Relaxed structures from a DFT study of the Lomer edge dislocation in C (Fd-3m)

They can include metastable forms and reference structures, such as a clean host or a free molecule. Learned potentials proposed many of the starting structures, and made any amorphous part.

A clean dipole's atoms and cell (C280), relaxed in r2SCAN:
280
Lattice="12.608 -12.6352 -1.2587 12.6073 12.6352 1.2585 0 0 5.0343" pbc="T T T"
C 12.606 -11.274 0
C 13.98 -10.381 0
C 11.469 -10.336 0
C 12.909 -7.667 0
C 15.446 -7.688 0
C 7.976 -7.568 0
C 10.436 -7.632 0
C 11.687 -6.759 0
C 14.191 -6.771 0
C 16.753 -6.782 0
C 6.723 -6.735 0
C 9.224 -6.741 0
C 5.482 -4.231 0
C 7.964 -4.231 0
C 10.4 -4.132 0
C 12.867 -4.071 0
C 15.413 -4.033 0
C 18.018 -3.971 0
C 20.643 -3.971 0
C 6.723 -3.433 0
C 4.31 -3.304 0
C 9.135 -3.304 0
C 11.559 -3.191 0
C 14.065 -3.149 0
C 16.65 -3.088 0
C 22.011 -3.089 0
C 19.331 -2.998 0
C 5.923 -0.848 0
C 7.522 -0.848 0
C 0.98 -0.473 0
C 3.494 -0.546 0
C 9.951 -0.546 0
C 12.465 -0.473 0
C 15 -0.425 0
C 23.661 -0.425 0
C 17.607 -0.311 0
C 21.053 -0.311 0
C 12.465 -12.161 1.258
C 14.065 -9.486 1.258
C 11.559 -9.444 1.258
C 12.867 -8.564 1.258
C 15.413 -8.601 1.258
C 10.4 -8.502 1.258
C 6.723 -5.9 1.258
C 9.224 -5.894 1.258
C 11.687 -5.876 1.258
C 14.191 -5.863 1.258
C 16.753 -5.853 1.258
C 19.33 -5.847 1.258
C 5.469 -5.066 1.258
C 7.976 -5.066 1.258
C 10.436 -5.003 1.258
C 12.909 -4.967 1.258
C 15.446 -4.946 1.258
C 18.035 -4.904 1.258
C 6.723 -2.624 1.258
C 4.376 -2.438 1.259
C 9.069 -2.438 1.258
C 11.469 -2.298 1.258
C 13.98 -2.254 1.258
C 16.583 -2.184 1.258
C 22.077 -2.184 1.258
C 19.331 -2.074 1.258
C 5.637 -1.675 1.258
C 7.809 -1.675 1.258
C 3.314 -1.434 1.259
C 10.131 -1.434 1.258
C 12.606 -1.36 1.258
C 15.14 -1.309 1.258
C 23.52 -1.309 1.258
C 17.775 -1.188 1.258
C 20.886 -1.188 1.258
C 5.167 1.189 1.258
C 8.278 1.189 1.258
C 2.533 1.31 1.258
C 10.912 1.31 1.258
C 13.447 1.361 1.258
C 15.922 1.435 1.258
C 22.739 1.435 1.258
C 18.244 1.675 1.258
C 20.416 1.675 1.258
C 6.722 2.075 1.258
C 3.976 2.185 1.258
C 9.469 2.185 1.258
C 12.073 2.255 1.258
C 14.584 2.299 1.258
C 16.984 2.439 1.258
C 21.676 2.439 1.258
C 19.33 2.625 1.258
C 5.428 4.905 1.258
C 8.017 4.905 1.258
C 10.606 4.947 1.258
C 13.144 4.968 1.258
C 15.617 5.003 1.258
C 18.077 5.067 1.258
C 6.722 5.848 1.258
C 9.299 5.854 1.258
C 11.862 5.864 1.258
C 14.366 5.876 1.258
C 16.829 5.894 1.258
C 15.653 8.503 1.258
C 10.64 8.602 1.258
C 13.186 8.564 1.258
C 14.494 9.444 1.258
C 11.988 9.486 1.258
C 12.606 -11.274 2.517
C 13.98 -10.381 2.517
C 11.469 -10.336 2.517
C 12.909 -7.667 2.517
C 15.446 -7.688 2.517
C 7.976 -7.568 2.517
C 10.436 -7.632 2.517
C 11.687 -6.759 2.517
C 14.191 -6.771 2.517
C 16.753 -6.782 2.517
C 6.723 -6.735 2.517
C 9.224 -6.741 2.517
C 5.482 -4.231 2.517
C 7.964 -4.231 2.517
C 10.4 -4.132 2.517
C 12.867 -4.071 2.517
C 15.413 -4.033 2.517
C 18.018 -3.971 2.517
C 20.643 -3.971 2.517
C 6.723 -3.433 2.517
C 4.31 -3.304 2.517
C 9.135 -3.304 2.517
C 11.559 -3.191 2.517
C 14.065 -3.149 2.517
C 16.65 -3.088 2.517
C 22.011 -3.089 2.517
C 19.33 -2.998 2.517
C 5.923 -0.848 2.517
C 7.522 -0.848 2.517
C 0.98 -0.473 2.517
C 3.494 -0.546 2.517
C 9.951 -0.546 2.517
C 12.465 -0.473 2.517
C 15 -0.425 2.517
C 23.661 -0.425 2.517
C 17.607 -0.311 2.517
C 21.053 -0.311 2.517
C 5 0.312 2.517
C 8.445 0.312 2.517
C 2.392 0.425 2.517
C 11.053 0.425 2.517
C 13.588 0.474 2.517
C 16.102 0.547 2.517
C 22.559 0.547 2.517
C 18.53 0.848 2.517
C 20.13 0.848 2.517
C 6.722 2.999 2.517
C 4.042 3.089 2.517
C 9.403 3.089 2.517
C 11.988 3.149 2.517
C 14.494 3.191 2.517
C 16.917 3.305 2.517
C 21.743 3.305 2.517
C 19.33 3.433 2.517
C 5.41 3.972 2.517
C 8.035 3.971 2.517
C 10.64 4.034 2.517
C 13.186 4.071 2.517
C 15.653 4.133 2.517
C 18.089 4.231 2.517
C 20.571 4.231 2.517
C 16.829 6.741 2.517
C 9.299 6.783 2.517
C 11.862 6.772 2.517
C 14.366 6.759 2.517
C 15.617 7.633 2.517
C 8.017 7.731 2.517
C 10.606 7.689 2.517
C 13.144 7.668 2.517
C 14.584 10.337 2.517
C 12.073 10.381 2.517
C 13.447 11.275 2.517
C 12.465 -12.161 3.776
C 14.065 -9.486 3.776
C 11.559 -9.444 3.776
C 12.867 -8.564 3.776
C 15.413 -8.601 3.776
C 10.4 -8.502 3.776
C 6.723 -5.9 3.776
C 9.224 -5.894 3.776
C 11.687 -5.876 3.776
C 14.191 -5.863 3.776
C 16.753 -5.853 3.776
C 19.33 -5.847 3.776
C 5.469 -5.066 3.776
C 7.976 -5.066 3.776
C 10.436 -5.003 3.776
C 12.909 -4.967 3.776
C 15.446 -4.946 3.776
C 18.035 -4.904 3.776
C 6.723 -2.624 3.776
C 4.376 -2.438 3.776
C 9.069 -2.438 3.776
C 11.469 -2.298 3.776
C 13.98 -2.254 3.776
C 16.583 -2.184 3.776
C 22.078 -2.184 3.776
C 19.331 -2.074 3.776
C 5.637 -1.675 3.776
C 7.809 -1.675 3.776
C 3.314 -1.434 3.776
C 10.131 -1.434 3.776
C 12.606 -1.36 3.776
C 15.14 -1.309 3.776
C 23.52 -1.309 3.776
C 17.775 -1.188 3.776
C 20.886 -1.188 3.776
C 5.167 1.189 3.776
C 8.278 1.189 3.776
C 2.533 1.31 3.776
C 10.912 1.31 3.776
C 13.447 1.361 3.776
C 15.922 1.435 3.776
C 22.739 1.435 3.776
C 18.244 1.675 3.776
C 20.416 1.675 3.776
C 6.722 2.075 3.776
C 3.976 2.185 3.776
C 9.469 2.185 3.776
C 12.073 2.255 3.776
C 14.584 2.299 3.776
C 16.984 2.439 3.776
C 21.676 2.439 3.776
C 19.33 2.625 3.776
C 5.428 4.905 3.776
C 8.017 4.905 3.776
C 10.606 4.947 3.776
C 13.144 4.968 3.776
C 15.617 5.003 3.776
C 18.077 5.067 3.776
C 6.722 5.848 3.776
C 9.299 5.854 3.776
C 11.862 5.864 3.776
C 14.366 5.876 3.776
C 16.829 5.894 3.776
C 15.653 8.503 3.776
C 10.64 8.602 3.776
C 13.186 8.564 3.776
C 14.494 9.444 3.776
C 11.988 9.486 3.776
C 5 0.312 5.034
C 8.445 0.312 5.034
C 2.392 0.425 5.034
C 11.053 0.425 5.034
C 13.588 0.474 5.034
C 16.102 0.547 5.034
C 22.559 0.547 5.034
C 18.53 0.848 5.034
C 20.13 0.848 5.034
C 6.722 2.999 5.034
C 4.042 3.089 5.034
C 9.403 3.089 5.034
C 11.988 3.149 5.034
C 14.494 3.191 5.034
C 16.917 3.305 5.034
C 21.743 3.305 5.034
C 19.33 3.433 5.034
C 5.41 3.972 5.034
C 8.035 3.972 5.034
C 10.64 4.034 5.034
C 13.186 4.071 5.034
C 15.653 4.133 5.034
C 18.089 4.231 5.034
C 20.571 4.231 5.034
C 16.829 6.741 5.034
C 9.299 6.783 5.034
C 11.862 6.772 5.034
C 14.366 6.759 5.034
C 15.617 7.633 5.034
C 8.017 7.731 5.034
C 10.606 7.689 5.034
C 13.144 7.668 5.034
C 14.584 10.337 5.034
C 12.073 10.381 5.034
C 13.447 11.275 5.034

A clean dipole's atoms and cell (C280, net moment 4 μB), relaxed in r2SCAN:
280
Lattice="12.9897 -12.5397 -1.1988 12.6732 12.5397 1.3287 0 0 5.0343" pbc="T T T"
C 5.873 -1.586 -0.069
C 10.83 -8.48 0.035
C 9.612 -7.581 0.008
C 12.126 -7.597 0.048
C 5.854 -4.984 -0.026
C 8.356 -4.992 -0.008
C 10.862 -4.968 0.022
C 4.617 -4.108 -0.039
C 7.094 -4.141 -0.028
C 9.581 -4.118 -0.001
C 8.229 -1.604 -0.022
C 3.474 -1.492 -0.021
C 4.749 -0.653 -0.034
C 2.372 -0.509 -0.005
C 13.009 -12.102 0.058
C 11.862 -11.175 0.054
C 13.36 -8.489 0.062
C 15.951 -8.519 0.091
C 17.331 -7.651 0.124
C 14.702 -7.59 0.08
C 13.406 -4.916 0.066
C 18.707 -4.852 0.15
C 16.041 -4.841 0.11
C 12.081 -4.057 0.05
C 14.656 -3.987 0.082
C 17.371 -3.854 0.138
C 10.584 -1.439 0.062
C 24.227 -1.36 0.133
C 13.029 -1.344 0.068
C 21.691 -1.306 0.148
C 15.581 -1.245 0.076
C 9.283 -0.61 0.076
C 11.671 -0.47 0.07
C 14.1 -0.362 0.07
C 23.078 -0.423 0.132
C 20.066 -3.947 0.178
C 7.048 -0.82 0.195
C 20.561 -0.313 0.155
C 7.358 1.81 0.25
C 19.131 -1.086 0.267
C 7.117 -6.694 1.246
C 4.615 -3.27 1.226
C 7.081 -3.307 1.231
C 8.308 -2.464 1.226
C 3.421 -2.359 1.238
C 5.844 -2.446 1.198
C 4.776 0.147 1.228
C 11.96 -10.28 1.311
C 14.481 -10.309 1.326
C 10.781 -9.364 1.298
C 13.298 -9.382 1.32
C 15.887 -9.419 1.343
C 9.621 -6.715 1.271
C 12.145 -6.711 1.305
C 14.723 -6.685 1.341
C 8.367 -5.847 1.255
C 10.878 -5.84 1.286
C 13.426 -5.808 1.324
C 9.552 -3.277 1.266
C 12.015 -3.176 1.313
C 14.589 -3.096 1.337
C 10.695 -2.325 1.307
C 13.173 -2.23 1.325
C 15.766 -2.109 1.345
C 2.487 0.388 1.259
C 11.509 0.422 1.335
C 13.939 0.526 1.325
C 16.273 0.706 1.302
C 1.367 1.34 1.262
C 3.91 1.276 1.265
C 12.601 1.388 1.333
C 14.994 1.534 1.312
C 17.373 1.641 1.289
C 19.726 1.585 1.314
C 5.665 3.854 1.347
C 13.563 4.099 1.325
C 16.063 4.146 1.298
C 21.021 4.109 1.32
C 18.545 4.156 1.301
C 12.259 4.947 1.339
C 14.787 4.994 1.31
C 17.291 5.011 1.304
C 19.791 4.994 1.314
C 10.963 7.586 1.346
C 13.515 7.594 1.325
C 16.028 7.585 1.302
C 12.281 8.483 1.334
C 14.792 8.463 1.315
C 13.729 11.152 1.325
C 12.58 12.081 1.328
C 17.362 -6.722 1.383
C 16.053 -5.764 1.365
C 18.689 -5.797 1.404
C 17.343 -2.922 1.405
C 21.576 -2.199 1.414
C 9.098 0.282 1.375
C 23.21 0.472 1.384
C 20.779 0.568 1.382
C 10.129 1.294 1.355
C 22.079 1.413 1.373
C 8.393 3.874 1.4
C 11.034 4.017 1.354
C 7.012 4.801 1.362
C 9.666 4.856 1.374
C 8.355 7.608 1.366
C 9.718 8.493 1.351
C 20.131 -3.024 1.458
C 18.886 -1.909 1.505
C 7.561 0.923 1.587
C 18.534 0.885 1.618
C 7.052 -0.585 1.767
C 5.907 -1.482 2.368
C 8.192 -1.519 2.395
C 9.614 -7.577 2.536
C 5.852 -4.988 2.496
C 8.357 -4.996 2.514
C 10.864 -4.972 2.548
C 4.61 -4.116 2.488
C 7.095 -4.147 2.494
C 9.587 -4.124 2.527
C 3.475 -1.49 2.498
C 4.74 -0.639 2.477
C 2.372 -0.508 2.512
C 4.093 2.14 2.546
C 17.319 2.493 2.548
C 13.01 -12.102 2.576
C 11.863 -11.175 2.571
C 10.831 -8.479 2.554
C 13.359 -8.489 2.579
C 15.95 -8.518 2.608
C 17.331 -7.651 2.64
C 12.126 -7.596 2.565
C 14.702 -7.589 2.597
C 13.407 -4.916 2.584
C 16.041 -4.841 2.626
C 12.082 -4.058 2.569
C 14.657 -3.986 2.6
C 10.578 -1.437 2.58
C 13.022 -1.345 2.585
C 15.562 -1.256 2.589
C 9.275 -0.594 2.58
C 11.665 -0.469 2.586
C 14.091 -0.364 2.586
C 23.087 -0.425 2.649
C 16.336 -0.08 2.562
C 9.958 2.163 2.63
C 12.474 2.276 2.595
C 22.164 2.31 2.622
C 14.909 2.395 2.574
C 19.789 2.46 2.562
C 5.588 2.942 2.61
C 11.114 3.13 2.614
C 13.622 3.229 2.584
C 16.081 3.313 2.567
C 18.552 3.325 2.565
C 21.014 3.269 2.59
C 7.013 5.745 2.616
C 9.644 5.769 2.625
C 12.236 5.827 2.597
C 14.771 5.858 2.573
C 17.28 5.862 2.565
C 8.335 6.683 2.621
C 10.947 6.691 2.608
C 13.503 6.719 2.584
C 16.024 6.724 2.566
C 18.531 6.705 2.566
C 14.826 9.334 2.575
C 9.778 9.391 2.605
C 12.333 9.372 2.59
C 11.143 10.287 2.594
C 13.648 10.259 2.583
C 18.708 -4.854 2.666
C 20.069 -3.953 2.694
C 17.371 -3.856 2.655
C 24.233 -1.36 2.65
C 21.714 -1.316 2.662
C 20.622 -0.329 2.676
C 8.479 2.95 2.687
C 19.123 -0.992 2.848
C 7.337 1.816 2.773
C 18.552 0.604 3.124
C 7.078 -3.283 3.736
C 4.637 -3.234 3.722
C 5.902 -2.371 3.689
C 8.242 -2.386 3.72
C 4.812 0.141 3.75
C 17.406 1.54 3.722
C 19.692 1.499 3.732
C 11.958 -10.28 3.828
C 14.48 -10.308 3.843
C 10.777 -9.364 3.815
C 13.296 -9.382 3.836
C 7.118 -6.692 3.765
C 9.627 -6.712 3.79
C 12.147 -6.712 3.823
C 8.369 -5.848 3.773
C 10.883 -5.841 3.804
C 13.427 -5.808 3.842
C 9.527 -3.241 3.767
C 12.012 -3.175 3.83
C 3.425 -2.354 3.751
C 10.689 -2.318 3.821
C 13.171 -2.229 3.843
C 2.493 0.387 3.777
C 13.934 0.525 3.844
C 16.259 0.696 3.815
C 1.371 1.339 3.779
C 3.923 1.266 3.787
C 14.991 1.532 3.835
C 13.563 4.101 3.843
C 21.028 4.116 3.85
C 16.056 4.155 3.826
C 18.546 4.163 3.825
C 14.785 4.999 3.836
C 17.289 5.015 3.826
C 19.792 4.998 3.837
C 13.514 7.593 3.842
C 16.025 7.58 3.827
C 14.791 8.461 3.834
C 13.73 11.152 3.842
C 12.582 12.081 3.845
C 15.886 -9.417 3.858
C 14.724 -6.685 3.859
C 17.362 -6.722 3.9
C 16.053 -5.764 3.883
C 18.689 -5.797 3.922
C 14.589 -3.094 3.856
C 17.349 -2.929 3.919
C 21.578 -2.199 3.932
C 15.766 -2.106 3.863
C 9.038 0.256 3.896
C 11.498 0.419 3.853
C 23.21 0.471 3.901
C 20.786 0.56 3.889
C 10.103 1.279 3.877
C 12.593 1.387 3.85
C 22.079 1.413 3.893
C 5.664 3.855 3.864
C 8.395 3.874 3.917
C 11.036 4.019 3.871
C 7.012 4.801 3.879
C 9.666 4.857 3.891
C 12.26 4.948 3.856
C 8.356 7.607 3.881
C 10.963 7.586 3.864
C 9.717 8.494 3.868
C 12.281 8.483 3.851
C 20.136 -3.032 3.963
C 18.917 -1.944 4.022
C 7.561 0.906 4.099
C 17.382 2.411 5.037
C 16.393 -0.079 5.083
C 4.092 2.143 5.061
C 9.961 2.166 5.142
C 12.476 2.276 5.111
C 22.157 2.303 5.136
C 14.911 2.391 5.088
C 19.714 2.371 5.053
C 5.582 2.947 5.126
C 11.116 3.132 5.126
C 13.624 3.229 5.1
C 20.983 3.225 5.089
C 16.104 3.276 5.063
C 18.551 3.298 5.069
C 7.013 5.745 5.134
C 9.643 5.769 5.142
C 12.235 5.828 5.114
C 14.766 5.86 5.092
C 17.279 5.864 5.084
C 8.335 6.683 5.139
C 10.946 6.691 5.126
C 13.501 6.72 5.102
C 16.02 6.722 5.085
C 18.53 6.704 5.084
C 14.829 9.334 5.091
C 9.779 9.391 5.125
C 12.334 9.372 5.108
C 11.144 10.286 5.111
C 13.65 10.259 5.1
C 8.481 2.951 5.201

A clean dipole's atoms and cell (C280), relaxed in r2SCAN:
280
Lattice="12.9464 -12.6899 -1.2587 12.2407 12.6899 1.2583 0 0 5.0343" pbc="T T T"
C 12.772 -12.246 0.007
C 11.577 -11.334 0.007
C 14.127 -11.335 0.007
C 10.53 -8.638 0.007
C 13.032 -8.625 0.007
C 15.568 -8.608 0.008
C 9.34 -7.721 0.007
C 11.81 -7.734 0.007
C 14.328 -7.697 0.007
C 16.875 -7.678 0.014
C 5.625 -5.085 0.007
C 8.116 -5.13 0.007
C 10.564 -5.082 0.007
C 13.052 -4.991 0.007
C 15.61 -4.909 0.008
C 18.229 -4.947 0.011
C 6.863 -4.308 0.007
C 9.302 -4.238 0.007
C 4.441 -4.142 0.007
C 11.748 -4.14 0.007
C 19.58 -4.087 0.015
C 14.272 -4.027 0.007
C 16.907 -3.977 0.009
C 7.757 -1.815 0.007
C 6.017 -1.677 0.007
C 10.21 -1.577 0.007
C 3.496 -1.398 0.007
C 12.635 -1.375 0.006
C 18.482 -1.354 -0.034
C 23.582 -1.359 0.006
C 21.016 -1.328 0.005
C 15.152 -1.207 0
C 8.889 -0.841 0.007
C 2.312 -0.458 0.007
C 4.931 -0.535 0.007
C 11.241 -0.526 0.007
C 13.711 -0.378 0.006
C 19.789 -0.389 0.003
C 22.377 -0.443 0.006
C 7.388 0.571 0.682
C 8.648 0.054 1.224
C 6.281 1.349 1.225
C 11.661 -10.44 1.265
C 14.196 -10.436 1.265
C 10.474 -9.533 1.265
C 12.986 -9.528 1.265
C 15.532 -9.523 1.265
C 9.356 -6.851 1.265
C 11.828 -6.836 1.265
C 14.342 -6.78 1.265
C 16.89 -6.757 1.265
C 8.134 -5.968 1.265
C 10.586 -5.962 1.265
C 13.075 -5.9 1.265
C 18.209 -5.868 1.265
C 15.618 -5.833 1.265
C 6.847 -3.5 1.268
C 9.242 -3.384 1.271
C 4.484 -3.268 1.266
C 11.671 -3.252 1.27
C 19.594 -3.155 1.265
C 14.201 -3.114 1.266
C 16.905 -3.034 1.265
C 7.965 -2.608 1.269
C 5.759 -2.506 1.265
C 10.353 -2.424 1.272
C 3.367 -2.29 1.266
C 12.795 -2.268 1.266
C 18.313 -2.182 1.265
C 20.944 -2.238 1.265
C 15.361 -2.096 1.265
C 2.386 0.438 1.265
C 4.974 0.385 1.262
C 11.058 0.372 1.265
C 13.544 0.512 1.265
C 19.819 0.515 1.265
C 22.45 0.452 1.265
C 16.024 0.732 1.265
C 9.612 1.203 1.259
C 3.746 1.323 1.264
C 12.135 1.371 1.265
C 21.267 1.391 1.265
C 14.602 1.533 1.265
C 18.742 1.653 1.265
C 17.06 1.765 1.265
C 7.856 3.973 1.268
C 10.489 4.024 1.266
C 5.183 4.082 1.273
C 13.009 4.14 1.265
C 20.323 4.138 1.265
C 15.458 4.238 1.265
C 17.9 4.305 1.265
C 6.534 4.943 1.27
C 9.153 4.905 1.266
C 11.708 4.989 1.266
C 14.196 5.08 1.265
C 16.646 5.127 1.265
C 19.138 5.082 1.265
C 7.888 7.673 1.273
C 10.435 7.692 1.266
C 12.954 7.729 1.265
C 15.423 7.717 1.265
C 9.195 8.603 1.267
C 11.731 8.62 1.265
C 14.233 8.633 1.265
C 13.186 11.33 1.265
C 11.991 12.241 1.265
C 12.772 -12.246 2.524
C 11.577 -11.334 2.524
C 14.127 -11.335 2.524
C 10.53 -8.638 2.524
C 13.032 -8.625 2.524
C 15.568 -8.608 2.522
C 9.34 -7.721 2.524
C 11.809 -7.734 2.524
C 14.328 -7.696 2.523
C 16.875 -7.678 2.516
C 5.625 -5.086 2.524
C 8.117 -5.131 2.524
C 10.567 -5.085 2.524
C 13.054 -4.993 2.523
C 15.61 -4.909 2.523
C 18.229 -4.947 2.519
C 6.862 -4.31 2.524
C 9.305 -4.242 2.524
C 4.44 -4.143 2.524
C 11.754 -4.144 2.524
C 19.58 -4.087 2.516
C 14.273 -4.028 2.523
C 16.907 -3.977 2.521
C 7.703 -1.77 2.524
C 6.021 -1.657 2.524
C 10.161 -1.538 2.524
C 3.496 -1.396 2.524
C 12.628 -1.375 2.524
C 23.582 -1.359 2.524
C 21.016 -1.328 2.525
C 15.15 -1.207 2.53
C 8.739 -0.737 2.524
C 2.313 -0.457 2.524
C 4.944 -0.52 2.524
C 11.219 -0.516 2.524
C 13.705 -0.377 2.524
C 19.789 -0.389 2.527
C 22.377 -0.443 2.524
C 9.402 2.091 2.524
C 3.818 2.233 2.524
C 6.449 2.177 2.524
C 11.968 2.263 2.523
C 21.396 2.286 2.523
C 14.41 2.42 2.517
C 19.004 2.501 2.524
C 16.798 2.604 2.52
C 7.857 3.03 2.524
C 10.561 3.11 2.524
C 5.169 3.151 2.524
C 13.091 3.248 2.519
C 20.279 3.264 2.523
C 15.52 3.379 2.519
C 17.916 3.495 2.521
C 9.145 5.828 2.524
C 6.554 5.864 2.524
C 11.688 5.895 2.524
C 19.134 5.916 2.524
C 14.176 5.957 2.524
C 16.629 5.963 2.524
C 7.872 6.753 2.524
C 10.42 6.776 2.524
C 12.935 6.831 2.524
C 15.406 6.847 2.524
C 17.87 6.77 2.524
C 9.23 9.519 2.524
C 11.777 9.523 2.524
C 14.289 9.528 2.524
C 10.567 10.431 2.524
C 13.102 10.436 2.524
C 18.481 -1.354 2.564
C 16.115 -0.059 2.565
C 17.375 -0.576 3.107
C 11.66 -10.44 3.783
C 14.191 -10.434 3.782
C 10.473 -9.533 3.783
C 12.982 -9.528 3.782
C 15.52 -9.522 3.782
C 9.357 -6.851 3.783
C 11.828 -6.836 3.783
C 14.344 -6.781 3.783
C 16.897 -6.763 3.782
C 8.134 -5.968 3.783
C 10.587 -5.962 3.783
C 13.077 -5.9 3.783
C 18.208 -5.867 3.782
C 15.621 -5.835 3.782
C 6.846 -3.5 3.78
C 9.242 -3.384 3.777
C 4.484 -3.268 3.782
C 11.669 -3.252 3.777
C 19.65 -3.213 3.782
C 14.194 -3.12 3.782
C 16.948 -3.093 3.782
C 7.964 -2.608 3.779
C 5.759 -2.506 3.783
C 10.351 -2.424 3.776
C 3.367 -2.29 3.782
C 12.79 -2.269 3.781
C 18.46 -2.318 3.782
C 20.965 -2.25 3.782
C 15.336 -2.109 3.782
C 8.647 0.054 3.824
C 2.386 0.438 3.783
C 4.974 0.385 3.786
C 11.052 0.373 3.783
C 13.521 0.522 3.782
C 19.831 0.531 3.782
C 22.451 0.453 3.782
C 15.874 0.836 3.782
C 9.611 1.202 3.789
C 3.746 1.323 3.784
C 6.281 1.349 3.823
C 12.128 1.37 3.783
C 21.267 1.393 3.782
C 14.553 1.572 3.782
C 18.746 1.673 3.782
C 17.005 1.81 3.782
C 7.856 3.973 3.78
C 10.491 4.023 3.782
C 5.183 4.082 3.775
C 13.014 4.135 3.782
C 20.322 4.138 3.782
C 15.461 4.233 3.782
C 17.9 4.303 3.782
C 6.534 4.943 3.778
C 9.153 4.904 3.781
C 11.71 4.987 3.782
C 14.198 5.078 3.782
C 16.646 5.125 3.782
C 19.138 5.081 3.782
C 7.888 7.673 3.775
C 10.435 7.692 3.782
C 12.953 7.729 3.782
C 15.422 7.716 3.782
C 9.195 8.603 3.781
C 11.73 8.62 3.782
C 14.232 8.633 3.782
C 13.186 11.33 3.782
C 11.991 12.241 3.782
C 7.387 0.571 4.366
C 17.376 -0.576 4.457
C 16.116 -0.058 4.999
C 9.427 2.104 5.041
C 3.798 2.245 5.041
C 6.303 2.313 5.041
C 11.973 2.264 5.042
C 21.396 2.286 5.041
C 14.412 2.42 5.048
C 19.004 2.501 5.041
C 16.799 2.604 5.045
C 7.815 3.088 5.041
C 10.569 3.116 5.041
C 5.113 3.209 5.041
C 13.094 3.248 5.046
C 20.278 3.264 5.042
C 15.521 3.379 5.046
C 17.916 3.495 5.043
C 9.142 5.83 5.041
C 6.555 5.863 5.041
C 11.686 5.895 5.041
C 19.134 5.916 5.041
C 14.176 5.957 5.041
C 16.629 5.963 5.041
C 7.866 6.759 5.041
C 10.418 6.777 5.041
C 12.935 6.831 5.041
C 15.406 6.847 5.041
C 17.87 6.77 5.041
C 9.242 9.518 5.041
C 11.78 9.524 5.041
C 14.289 9.528 5.041
C 10.572 10.43 5.041
C 13.103 10.435 5.041
